Relaxed structures from a DFT study of a free-standing 0.8 nm diameter [111] nanowire of Rh (Fm-3m); 24 atoms per repeat

They can include metastable forms, forms that only their symmetry keeps from distorting, and reference structures, such as a clean host or a free molecule. Many lattices were held, and may come from another functional.

A wire (24 Rh atoms), relaxed in PBEsol:
24
Lattice="6.5896 0 0 0 18.8 0 0 -9.4 16.2813" pbc="T F F"
Rh 0.094 3.629 4.955
Rh 2.171 5.034 4.958
Rh 4.223 6.531 4.969
Rh 4.408 4.303 6.129
Rh 6.518 5.845 6.157
Rh 2.209 2.809 6.254
Rh 2.171 7.289 6.26
Rh 4.381 2.121 7.447
Rh 0 3.5 7.448
Rh 2.177 5.066 7.506
Rh 4.408 6.641 7.479
Rh 0.094 7.995 7.475
Rh 6.496 1.405 8.806
Rh 2.182 2.759 8.803
Rh 4.413 4.334 8.775
Rh 0 5.9 8.834
Rh 2.209 7.279 8.835
Rh 4.419 2.111 10.022
Rh 4.381 6.591 10.027
Rh 0.071 3.555 10.125
Rh 2.182 5.097 10.152
Rh 2.367 2.869 11.313
Rh 4.419 4.366 11.324
Rh 6.496 5.771 11.327

A wire (24 Rh atoms), relaxed in r2SCAN:
24
Lattice="6.5896 0 0 0 18.8 0 0 -9.4 16.2813" pbc="T F F"
Rh 0.083 3.613 4.934
Rh 2.17 5.029 4.928
Rh 4.231 6.54 4.954
Rh 4.41 4.296 6.117
Rh 6.517 5.858 6.136
Rh 2.209 2.788 6.239
Rh 2.17 7.318 6.249
Rh 4.381 2.097 7.436
Rh 0 3.477 7.435
Rh 2.175 5.08 7.482
Rh 4.41 6.655 7.479
Rh 0.083 8.021 7.479
Rh 6.506 1.379 8.803
Rh 2.18 2.745 8.803
Rh 4.415 4.32 8.799
Rh 0 5.923 8.846
Rh 2.209 7.303 8.845
Rh 4.419 2.082 10.032
Rh 4.381 6.612 10.042
Rh 0.073 3.542 10.146
Rh 2.18 5.104 10.164
Rh 2.358 2.86 11.327
Rh 6.506 5.787 11.348
Rh 4.419 4.371 11.353

A wire (24 Rh atoms, net moment 9.8 μB), relaxed in r2SCAN:
24
Lattice="6.5896 0 0 0 18.8 0 0 -9.4 16.2813" pbc="T F F"
Rh 0.066 3.616 4.937
Rh 2.177 5.05 4.915
Rh 4.249 6.548 4.939
Rh 4.399 4.287 6.082
Rh 6.532 5.851 6.147
Rh 2.212 2.811 6.227
Rh 2.177 7.319 6.224
Rh 0 3.485 7.439
Rh 4.377 2.098 7.462
Rh 2.174 5.063 7.512
Rh 4.399 6.69 7.469
Rh 0.066 8.017 7.478
Rh 6.524 1.383 8.804
Rh 2.19 2.71 8.812
Rh 4.415 4.337 8.769
Rh 0 5.915 8.842
Rh 2.212 7.302 8.819
Rh 4.413 2.081 10.057
Rh 0.058 3.549 10.135
Rh 4.377 6.589 10.054
Rh 2.19 5.113 10.199
Rh 2.34 2.852 11.342
Rh 6.523 5.784 11.345
Rh 4.413 4.35 11.366
